Relaxed surfaces of CsTe4Y16Bi14Ni14 (Pm)

Miller indices refer to the conventional cell with roughly a = 7.8 Å, b = 4.5 Å, c = 34.9 Å, beta = 89.9°. A slab's termination, or an adsorbate's site, needn't be the most stable one. Unless it was free, the lattice is the bulk crystal's, which may come from another functional.

A (210) slab (56 Bi, 4 Cs, 56 Ni, 16 Te and 64 Y atoms), relaxed in r2SCAN+rVV10 with the first 98 atoms held:
196
Lattice="11.9461 0 0 0.0312 35.0254 0 0 0 30.6923" pbc="T T F"
Y 10.252 4.477 12.64
Ni 10.255 7.281 12.641
Bi 10.256 10.077 12.64
Y 10.257 15.667 12.635
Ni 10.258 18.456 12.633
Bi 10.258 21.249 12.631
Y 10.261 26.93 12.627
Te 10.254 32.114 12.614
Ni 7.692 3.583 13.135
Bi 7.696 6.36 13.136
Y 7.696 11.941 13.131
Ni 7.697 14.732 13.129
Bi 7.697 17.526 13.127
Y 7.698 23.122 13.121
Ni 7.698 25.871 13.119
Bi 7.699 28.639 13.117
Te 5.139 2.71 13.636
Y 5.134 8.213 13.626
Ni 5.136 11.009 13.624
Bi 5.136 13.802 13.622
Y 5.137 19.396 13.617
Ni 5.138 22.186 13.615
Bi 5.138 24.986 13.613
Y 5.15 30.527 13.621
Y 2.577 4.477 14.126
Ni 2.575 7.283 14.121
Bi 2.575 10.079 14.118
Y 2.576 15.669 14.113
Ni 2.576 18.457 14.111
Bi 2.577 21.251 14.109
Y 2.575 26.934 14.101
Te 2.586 32.098 14.108
Ni 0.017 3.605 14.62
Bi 0.014 6.362 14.613
Y 0.014 11.942 14.608
Ni 0.015 14.733 14.606
Bi 0.016 17.527 14.604
Y 11.962 23.123 14.599
Ni 11.963 25.874 14.597
Bi 11.964 28.647 14.595
Cs 11.976 34.858 14.602
Te 9.395 2.727 15.105
Y 9.4 8.214 15.105
Ni 9.4 11.011 15.102
Bi 9.401 13.803 15.1
Y 9.401 19.397 15.095
Ni 9.402 22.187 15.093
Bi 9.403 24.986 15.091
Y 9.393 30.539 15.074
Y 6.835 4.48 15.595
Ni 6.838 7.284 15.597
Bi 6.839 10.08 15.595
Y 6.84 15.67 15.59
Ni 6.841 18.459 15.588
Bi 6.841 21.252 15.586
Y 6.844 26.933 15.583
Te 6.837 32.117 15.57
Ni 4.275 3.586 16.09
Bi 4.279 6.364 16.092
Y 4.279 11.944 16.086
Ni 4.28 14.735 16.084
Bi 4.28 17.529 16.082
Y 4.281 23.125 16.076
Ni 4.281 25.874 16.074
Bi 4.282 28.642 16.072
Te 1.722 2.713 16.592
Y 1.717 8.216 16.581
Ni 1.719 11.013 16.58
Bi 1.719 13.805 16.577
Y 1.72 19.399 16.572
Ni 1.721 22.189 16.57
Bi 1.721 24.989 16.568
Y 1.733 30.53 16.576
Y 11.107 4.48 17.082
Ni 11.104 7.286 17.076
Bi 11.105 10.082 17.074
Y 11.105 15.672 17.068
Ni 11.105 18.46 17.066
Bi 11.106 21.254 17.064
Y 11.104 26.937 17.056
Te 11.115 32.101 17.063
Ni 8.546 3.608 17.575
Bi 8.543 6.365 17.568
Y 8.543 11.945 17.563
Ni 8.544 14.736 17.562
Bi 8.545 17.53 17.559
Y 8.546 23.126 17.554
Ni 8.546 25.877 17.552
Bi 8.547 28.651 17.551
Cs 8.559 34.861 17.558
Y 5.984 19.4 18.05
Ni 5.985 22.19 18.048
Bi 5.986 24.989 18.046
Y 5.976 30.542 18.029
Te 5.978 2.73 18.06
Y 5.983 8.217 18.06
Ni 5.983 11.014 18.057
Bi 5.984 13.806 18.055
Y 9.35 26.894 8.424
Bi 6.826 28.571 8.49
Y 6.843 23.102 8.798
Ni 6.851 25.814 8.905
Bi 4.261 24.898 9.03
Y 4.313 19.372 9.297
Ni 4.346 22.13 9.382
Bi 1.743 21.179 9.493
Y 4.537 30.434 9.541
Te 2.005 31.868 9.524
Y 1.711 26.664 9.69
Y 1.75 15.656 9.796
Ni 1.797 18.418 9.879
Bi 11.134 17.469 10.011
Y 11.156 23.022 10.05
Bi 11.226 28.612 10.006
Ni 11.101 25.803 10.224
Y 11.13 11.955 10.278
Ni 11.175 14.712 10.386
Bi 8.569 13.765 10.512
Y 8.621 19.327 10.568
Ni 8.556 22.159 10.672
Bi 8.599 24.903 10.698
Y 8.556 8.235 10.755
Y 8.611 30.282 10.772
Ni 8.584 11.01 10.851
Bi 5.995 10.055 10.999
Y 6.055 15.611 11.061
Y 5.983 26.862 11.133
Ni 6.011 18.443 11.168
Bi 6.061 21.192 11.177
Te 6.235 32.145 11.198
Y 5.899 4.563 11.33
Ni 6.016 7.306 11.36
Bi 3.401 6.407 11.462
Y 3.48 11.893 11.557
Y 3.437 23.074 11.622
Ni 3.38 25.818 11.632
Bi 3.386 28.558 11.61
Cs 3.451 34.8 11.567
Ni 3.447 14.722 11.663
Bi 3.502 17.475 11.676
Ni 3.436 3.728 11.914
Y 0.903 30.551 12.026
Y 0.884 8.198 12.065
Y 0.884 19.377 12.111
Ni 0.827 22.182 12.103
Bi 0.848 24.922 12.148
Te 0.871 2.819 12.201
Ni 0.865 11.012 12.156
Bi 0.93 13.762 12.175
Y 3.391 26.889 18.444
Y 3.447 4.52 18.528
Bi 3.415 10.08 18.539
Ni 3.406 7.317 18.601
Y 3.369 15.71 18.551
Ni 3.431 18.471 18.594
Bi 3.452 21.243 18.644
Te 3.43 31.826 18.65
Ni 0.761 25.865 18.868
Ni 0.826 3.585 19.042
Bi 0.856 6.385 19.016
Y 0.795 11.991 19.044
Y 0.934 23.084 19.001
Ni 0.847 14.751 19.096
Bi 0.866 17.542 19.156
Bi 0.895 28.524 19.27
Y 10.23 30.371 19.26
Ni 10.17 22.215 19.369
Te 10.27 2.745 19.495
Y 10.166 8.282 19.525
Y 10.295 19.36 19.494
Bi 10.323 24.909 19.474
Ni 10.225 11.04 19.593
Bi 10.236 13.823 19.656
Y 7.572 4.6 19.929
Ni 7.61 18.5 19.871
Y 7.718 15.642 19.986
Bi 7.77 21.196 20.019
Ni 7.663 7.347 20.123
Te 7.798 31.833 20.062
Bi 7.656 10.107 20.16
Ni 5.031 14.78 20.348
Ni 5.11 3.556 20.528
Y 5.136 11.924 20.478
Bi 5.199 17.473 20.523
Cs 4.95 34.67 20.645
Bi 5.098 6.434 20.665
Ni 2.46 11.055 20.83
Te 2.588 2.951 20.969
Y 2.556 8.214 20.997
Bi 2.621 13.755 21.012
Ni 11.822 7.326 21.293
Y 0.026 4.497 21.416
Bi 0.036 10.036 21.508
Ni 9.228 3.64 21.611
Bi 9.42 6.318 21.989
Te 6.898 2.778 22.188

A (11-5) slab (42 Bi, 3 Cs, 42 Ni, 12 Te and 48 Y atoms), relaxed in r2SCAN+rVV10 with the first 57 atoms held:
147
Lattice="9.0266 0 0 -2.2374 40.1266 0 0 0 26.6355" pbc="T T F"
Y 2.25 29.024 11.384
Y 6.763 29.023 11.384
Ni -0.001 15.27 11.604
Ni 4.51 15.268 11.603
Bi -0.008 31.279 11.618
Bi 4.506 31.279 11.618
Y 2.248 33.549 11.842
Y 6.76 33.549 11.842
Ni -0.004 19.795 12.061
Ni 4.509 19.794 12.062
Bi -0.01 35.811 12.072
Bi 4.503 35.812 12.071
Y 2.242 38.148 12.257
Y 6.761 38.147 12.261
Ni -0.006 24.317 12.521
Ni 4.507 24.317 12.521
Bi 6.738 0.147 12.565
Bi 2.226 0.153 12.562
Te 2.261 10.643 12.699
Te 6.763 10.654 12.686
Y -0.046 2.436 12.77
Y 4.496 2.435 12.789
Cs -0.02 7.487 12.953
Y 0.002 12.821 12.975
Y 4.505 12.819 12.969
Ni -0.008 28.84 12.98
Ni 4.505 28.84 12.98
Te 6.728 4.451 13.141
Te 2.233 4.44 13.159
Bi 2.254 15.101 13.192
Bi 6.766 15.101 13.191
Y -0.006 17.353 13.425
Y 4.509 17.354 13.426
Ni -0.011 33.367 13.437
Ni 4.503 33.367 13.437
Bi 2.25 19.617 13.654
Bi 6.765 19.618 13.654
Y -0.007 21.88 13.883
Y 4.506 21.88 13.883
Ni -0.013 37.858 13.914
Ni 4.5 37.857 13.915
Bi 2.249 24.14 14.113
Bi 6.762 24.14 14.113
Y -0.009 26.406 14.341
Y 4.504 26.406 14.341
Ni 2.248 12.675 14.544
Ni 6.771 12.696 14.538
Bi 2.247 28.664 14.572
Bi 6.76 28.664 14.572
Y -0.012 30.932 14.798
Y 4.502 30.932 14.798
Ni 2.249 17.176 15.017
Ni 6.764 17.178 15.018
Bi 2.245 33.187 15.032
Bi 6.758 33.187 15.032
Y -0.014 35.457 15.256
Y 4.499 35.457 15.256
Bi 6.759 29.383 8.183
Y -0.04 31.598 8.507
Y 4.535 31.601 8.505
Ni 2.263 13.237 8.598
Bi 2.247 33.818 8.602
Bi 6.762 33.846 8.622
Y -0.004 36.06 8.89
Y 4.502 36.055 8.888
Ni 2.254 17.801 8.976
Ni 6.766 17.769 8.981
Bi 6.76 38.249 8.992
Bi 2.255 38.253 8.991
Te -0.009 8.866 9.387
Te 4.545 8.884 9.399
Ni 2.251 22.341 9.44
Ni 6.764 22.334 9.43
Cs 2.436 5.67 9.469
Y 2.228 0.325 9.558
Y 6.756 0.34 9.557
Y 2.263 10.766 9.628
Y 6.775 10.8 9.579
Te -0.01 2.385 9.653
Te 4.488 2.357 9.656
Bi -0.046 13.129 9.719
Bi 4.564 13.126 9.728
Ni 6.763 27.154 9.682
Ni 2.25 26.874 9.869
Y 6.772 15.332 10
Y 2.255 15.352 10.036
Ni 2.251 31.475 10.067
Ni 6.76 31.462 10.058
Bi -0.004 17.662 10.157
Bi 4.512 17.66 10.158
Y 2.252 19.933 10.484
Y 6.766 19.932 10.488
Ni 2.246 35.942 10.515
Ni 6.762 35.94 10.511
Bi -0.008 22.228 10.616
Bi 4.51 22.229 10.616
Y 6.764 24.511 10.938
Y 2.25 24.505 10.964
Bi -0.04 26.75 11.05
Bi 4.54 26.751 11.052
Ni -0.031 10.789 11.246
Ni 4.543 10.751 11.27
Ni 2.243 21.749 15.47
Ni 6.769 21.751 15.47
Bi 2.227 37.683 15.547
Y 2.209 -0.001 15.6
Bi 6.772 37.675 15.552
Y 4.511 40.123 15.614
Ni 2.249 26.248 15.931
Ni 6.759 26.245 15.931
Bi 4.474 2.109 16.128
Y 2.195 4.407 16.146
Y 6.752 4.372 16.125
Te -0.013 12.374 16.07
Te 4.495 12.405 16.073
Bi -0.033 2.125 16.187
Y 2.249 14.699 16.27
Y 6.756 14.706 16.27
Ni 2.248 30.755 16.389
Ni 6.757 30.755 16.388
Cs 6.494 9.144 16.529
Te -0.052 6.264 16.631
Bi -0.007 16.984 16.742
Bi 4.504 17.025 16.737
Y 2.308 19.306 16.804
Y 6.702 19.305 16.804
Ni 2.389 35.209 16.766
Ni 6.615 35.205 16.766
Te 4.482 6.021 17.023
Ni 2.233 39.822 16.959
Ni 6.764 39.812 16.969
Bi 4.506 21.585 17.132
Bi -0.008 21.647 17.164
Y 2.289 23.854 17.27
Y 6.721 23.854 17.272
Ni -0.012 14.463 17.424
Ni 4.504 14.508 17.414
Bi -0.009 26.084 17.592
Bi 4.504 26.12 17.602
Y 2.203 28.361 17.721
Y 6.804 28.36 17.72
Ni -0.008 19.222 17.997
Bi 4.503 30.516 18.044
Bi -0.01 30.742 18.077
Y 2.444 32.86 18.151
Y 6.563 32.859 18.152
Bi 4.503 35.151 18.477

A (211) slab (56 Bi, 4 Cs, 56 Ni, 16 Te and 64 Y atoms), relaxed in r2SCAN+rVV10 with the first 74 atoms held:
196
Lattice="11.9461 0 0 3.4481 35.1468 0 0 0 28.5938" pbc="T T F"
Ni 11.961 14.681 12.081
Bi 2.577 21.217 12.133
Y 6.835 4.381 12.205
Ni 9.4 10.93 12.262
Bi 11.962 17.465 12.314
Ni 6.838 7.175 12.442
Y 5.15 30.502 12.428
Bi 9.401 13.712 12.495
Ni 4.275 3.448 12.622
Y 14.521 26.881 12.603
Bi 6.839 9.961 12.675
Y 11.962 23.041 12.78
Bi 4.279 6.216 12.858
Te 1.722 2.537 13.049
Y 9.401 19.287 12.96
Ni 11.963 25.783 13.009
Te 14.532 32.026 13.045
Y 6.84 15.532 13.141
Ni 9.402 22.067 13.193
Bi 11.964 28.547 13.24
Y 4.279 11.777 13.321
Ni 6.841 18.311 13.373
Bi 9.403 24.857 13.426
Y 1.717 8.02 13.501
Ni 4.28 14.558 13.554
Bi 6.841 21.094 13.606
Y 11.107 4.256 13.686
Ni 1.719 10.807 13.735
Bi 4.28 17.342 13.787
Cs 11.976 34.734 13.77
Ni 11.104 7.053 13.916
Y 9.393 30.391 13.876
Bi 1.719 13.59 13.967
Ni 8.546 3.346 14.104
Bi 11.105 9.839 14.149
Y 6.844 26.756 14.08
Bi 8.543 6.093 14.329
Y 4.281 22.919 14.252
Y 13.666 19.164 14.433
Te 5.978 2.43 14.514
Ni 4.281 25.659 14.481
Te 6.837 31.922 14.503
Y 11.105 15.409 14.613
Ni 13.667 21.945 14.665
Bi 4.282 28.417 14.712
Y 8.543 11.654 14.794
Ni 11.105 18.188 14.846
Bi 13.667 24.736 14.899
Y 5.983 7.898 14.975
Ni 8.544 14.435 15.027
Bi 11.106 20.972 15.079
Y 3.418 4.136 15.15
Ni 5.983 10.684 15.207
Bi 8.545 17.219 15.259
Ni 3.421 6.929 15.387
Bi 5.984 13.467 15.44
Y 13.679 30.256 15.373
Y 11.104 26.636 15.549
Ni 0.858 3.203 15.568
Bi 3.422 9.715 15.621
Y 8.546 22.796 15.725
Bi 0.862 5.97 15.803
Y 5.984 19.042 15.905
Te 10.251 2.291 15.994
Ni 8.546 25.537 15.954
Te 11.115 31.78 15.99
Y 3.423 15.286 16.086
Ni 5.985 21.822 16.138
Bi 8.547 28.301 16.185
Y 12.808 11.531 16.267
Ni 3.424 18.065 16.318
Y 10.246 7.775 16.446
Bi 5.986 24.611 16.371
Ni 12.809 14.313 16.499
Y 13.617 27.182 8.416
Y 11.101 23.383 8.47
Bi 11.08 28.841 8.602
Y 8.574 19.626 8.654
Y 6.02 15.883 8.836
Ni 11.111 26.071 8.803
Bi 8.517 25.157 8.854
Y 3.465 12.138 9.011
Bi 6.005 21.409 9.001
Ni 8.606 22.367 8.97
Y 0.903 8.41 9.174
Bi 3.453 17.673 9.191
Ni 6.06 18.626 9.153
Ni 3.504 14.885 9.334
Bi 12.844 13.929 9.38
Y 10.195 4.705 9.462
Ni 12.892 11.145 9.508
Bi 10.281 10.19 9.56
Bi 7.692 6.495 9.729
Ni 10.32 7.411 9.701
Y 3.473 23.198 9.71
Y 5.969 26.875 9.667
Y 8.764 30.582 9.78
Te 6.137 31.805 9.798
Y 12.878 19.477 9.904
Ni 7.727 3.775 9.963
Y 10.325 15.728 10.095
Ni 3.416 25.949 10.12
Te 5.168 2.867 10.172
Bi 3.53 28.766 10.153
Y 7.761 11.979 10.272
Ni 12.817 22.289 10.259
Ni 10.273 18.542 10.441
Y 5.187 8.248 10.457
Bi 12.86 25.015 10.514
Ni 7.717 14.794 10.62
Y 2.697 4.524 10.712
Bi 10.323 21.281 10.68
Ni 5.154 11.049 10.798
Bi 7.767 17.536 10.865
Ni 2.596 7.313 10.982
Bi 5.206 13.789 11.046
Y 12.848 30.332 11.017
Cs 4.383 34.791 10.958
Y 10.248 26.929 11.114
Bi 2.639 10.05 11.227
Ni 11.941 3.664 11.298
Y 7.7 23.119 11.282
Bi 12.044 6.323 11.383
Y 5.143 19.393 11.456
Ni 7.645 25.849 11.523
Te 10.458 32.161 11.547
Te 9.462 2.611 11.556
Y 2.588 15.652 11.64
Ni 5.091 22.188 11.686
Bi 7.652 28.577 11.747
Y 11.973 11.898 11.821
Ni 2.538 18.46 11.871
Y 9.407 8.145 12.013
Bi 5.112 24.916 11.961
Bi 3.429 20.849 16.53
Y 7.717 4.054 16.61
Ni 10.217 10.579 16.711
Bi 12.809 17.095 16.71
Ni 7.673 6.837 16.917
Bi 10.243 13.342 16.895
Y 6.066 30.105 16.947
Cs 8.613 34.477 16.857
Y 3.41 26.571 17.025
Ni 5.083 3.12 17.051
Bi 7.675 9.595 17.086
Bi 5.119 5.879 17.242
Y 12.734 22.682 17.186
Te 2.576 2.211 17.441
Y 10.193 18.953 17.383
Te 3.473 31.673 17.407
Ni 12.816 25.361 17.451
Y 7.627 15.202 17.564
Y 5.056 11.454 17.745
Ni 10.221 21.711 17.684
Bi 12.706 28.061 17.685
Ni 7.674 17.949 17.848
Y 2.48 7.723 17.909
Bi 10.222 24.489 17.938
Y 11.821 4.016 17.998
Ni 5.108 14.2 18.03
Bi 7.684 20.715 18.143
Ni 2.538 10.466 18.213
Bi 5.12 16.974 18.325
Ni 11.922 6.74 18.427
Y 7.669 26.347 18.395
Y 10.374 30.165 18.358
Ni 9.368 2.907 18.509
Bi 2.55 13.23 18.51
Y 5.18 22.512 18.631
Bi 11.914 9.486 18.7
Ni 5.011 25.302 18.726
Y 2.604 18.764 18.799
Te 6.837 2.298 18.921
Bi 9.361 5.79 18.902
Ni 2.469 21.615 18.895
Y 11.976 15.018 18.979
Te 7.764 31.453 18.99
Ni 11.862 17.873 19.087
Y 9.396 11.276 19.179
Bi 2.63 24.28 19.221
Ni 9.293 14.128 19.27
Y 6.815 7.532 19.379
Bi 5.192 27.902 19.367
Y 14.507 29.69 19.417
Y 4.288 3.829 19.49
Ni 6.718 10.379 19.452
Bi 12.028 20.539 19.487
Ni 1.545 2.961 19.622
Ni 4.138 6.639 19.595
Bi 9.46 16.795 19.67
Cs 4.866 34.139 19.805
Bi 6.88 13.053 19.855
Bi 4.296 9.31 20.039
Te 11.162 2.089 20.171
Bi 1.73 5.586 20.212
Te 12.177 30.972 20.545

A (11-5) slab (42 Bi, 3 Cs, 42 Ni, 12 Te and 48 Y atoms), relaxed in r2SCAN+rVV10 with the first 55 atoms held:
147
Lattice="9.0266 0 0 -2.2374 40.1266 0 0 0 26.3962" pbc="T T F"
Ni 2.266 8.879 11.344
Ni 6.771 8.858 11.35
Bi 2.256 24.847 11.378
Bi 6.769 24.847 11.378
Y -0.003 27.115 11.604
Y 4.511 27.115 11.604
Ni 2.26 13.361 11.824
Ni 6.771 13.36 11.823
Bi 2.253 29.37 11.837
Bi 6.767 29.37 11.837
Y -0.005 31.641 12.062
Y 4.509 31.64 12.062
Ni 2.257 17.886 12.281
Ni 6.77 17.886 12.282
Bi 2.252 33.903 12.292
Bi 6.764 33.904 12.291
Y -0.005 36.238 12.481
Y 4.503 36.239 12.477
Ni 2.255 22.408 12.741
Ni 6.768 22.408 12.741
Bi 2.25 38.371 12.781
Bi 6.762 38.365 12.785
Te -0.002 8.745 12.906
Te 4.522 8.735 12.919
Y 2.215 0.527 12.99
Y 6.757 0.527 13.009
Cs 2.241 5.578 13.173
Y 2.263 10.912 13.195
Y 6.766 10.911 13.189
Ni 2.253 26.932 13.2
Ni 6.766 26.932 13.2
Te -0.037 2.542 13.361
Te 4.494 2.532 13.379
Bi 0 13.192 13.411
Bi 4.515 13.192 13.411
Y 2.255 15.444 13.645
Y 6.77 15.445 13.646
Ni 2.251 31.459 13.657
Ni 6.764 31.459 13.657
Bi -0.001 17.71 13.874
Bi 4.512 17.709 13.874
Y 2.254 19.972 14.103
Y 6.767 19.971 14.103
Ni 2.248 35.95 14.134
Ni 6.761 35.949 14.135
Bi -0.003 22.232 14.333
Bi 4.51 22.232 14.333
Y 2.252 24.497 14.56
Y 6.765 24.497 14.56
Ni 0.005 10.787 14.758
Ni 4.509 10.767 14.764
Bi -0.005 26.756 14.792
Bi 4.508 26.755 14.792
Y 2.25 29.024 15.018
Y 6.763 29.023 15.018
Y 2.255 25.268 8.314
Y 6.768 25.268 8.314
Bi -0.002 27.468 8.36
Bi 4.511 27.468 8.36
Ni 0.003 11.35 8.743
Ni 4.52 11.36 8.74
Y 2.254 29.691 8.686
Y 6.767 29.692 8.686
Bi -0.002 31.934 8.833
Bi 4.51 31.933 8.833
Y 2.255 34.162 9.111
Y 6.766 34.158 9.11
Ni 0.001 15.911 9.192
Ni 4.515 15.911 9.191
Bi -0.004 36.348 9.209
Bi 4.515 36.351 9.21
Te 2.275 6.884 9.59
Te 6.782 6.905 9.593
Ni -0.001 20.456 9.601
Ni 4.513 20.456 9.601
Cs 4.675 3.733 9.672
Y 0.01 8.792 9.772
Y 4.524 8.812 9.779
Ni -0.002 25.028 9.774
Ni 4.512 25.028 9.774
Y 2.253 38.542 9.775
Y 6.778 38.554 9.774
Te 6.75 0.448 9.879
Te 2.249 0.472 9.875
Bi 2.26 11.204 9.927
Bi 6.776 11.202 9.932
Y 0.003 13.481 10.241
Y 4.515 13.481 10.241
Ni -0.003 29.541 10.256
Ni 4.51 29.541 10.256
Bi 2.258 15.786 10.377
Bi 6.771 15.785 10.377
Y 0 18.055 10.708
Y 4.513 18.055 10.708
Ni -0.004 34.035 10.73
Ni 4.509 34.035 10.73
Bi 2.256 20.333 10.827
Bi 6.769 20.333 10.827
Y -0.001 22.621 11.082
Y 4.512 22.621 11.082
Ni -0.001 15.343 15.247
Ni 4.511 15.341 15.247
Bi -0.007 31.205 15.332
Bi 4.506 31.207 15.333
Y 2.248 33.535 15.424
Y 6.764 33.534 15.423
Ni -0.003 19.808 15.686
Ni 4.51 19.808 15.686
Bi -0.009 35.832 15.781
Bi 4.505 35.837 15.774
Y 2.235 38.265 15.826
Y 6.77 38.268 15.833
Ni -0.005 24.315 16.144
Ni 4.508 24.315 16.144
Y -0.017 2.499 16.343
Te 2.249 10.504 16.3
Te 6.755 10.532 16.295
Bi 6.732 0.242 16.355
Bi 2.231 0.257 16.4
Y 4.459 2.536 16.364
Y -0.003 12.837 16.479
Y 4.503 12.834 16.481
Cs -0.249 7.286 16.747
Ni -0.007 28.763 16.656
Ni 4.507 28.765 16.656
Ni -0.007 33.402 16.715
Ni 4.506 33.409 16.715
Te 2.208 4.382 16.857
Bi 2.254 15.159 16.955
Bi 6.765 15.165 16.953
Y -0.002 17.409 17.048
Y 4.509 17.409 17.047
Te 6.743 4.164 17.21
Ni -0.009 37.958 17.205
Ni 4.502 37.962 17.197
Bi 2.253 19.651 17.347
Bi 6.767 19.651 17.347
Y -0.004 21.918 17.485
Y 4.509 21.918 17.485
Ni 2.25 12.627 17.616
Ni 6.764 12.644 17.617
Bi 2.252 24.15 17.79
Bi 6.765 24.15 17.79
Y -0.005 26.415 18.014
Y 4.508 26.416 18.014
Bi 2.25 28.625 18.119
Bi 6.764 28.625 18.119
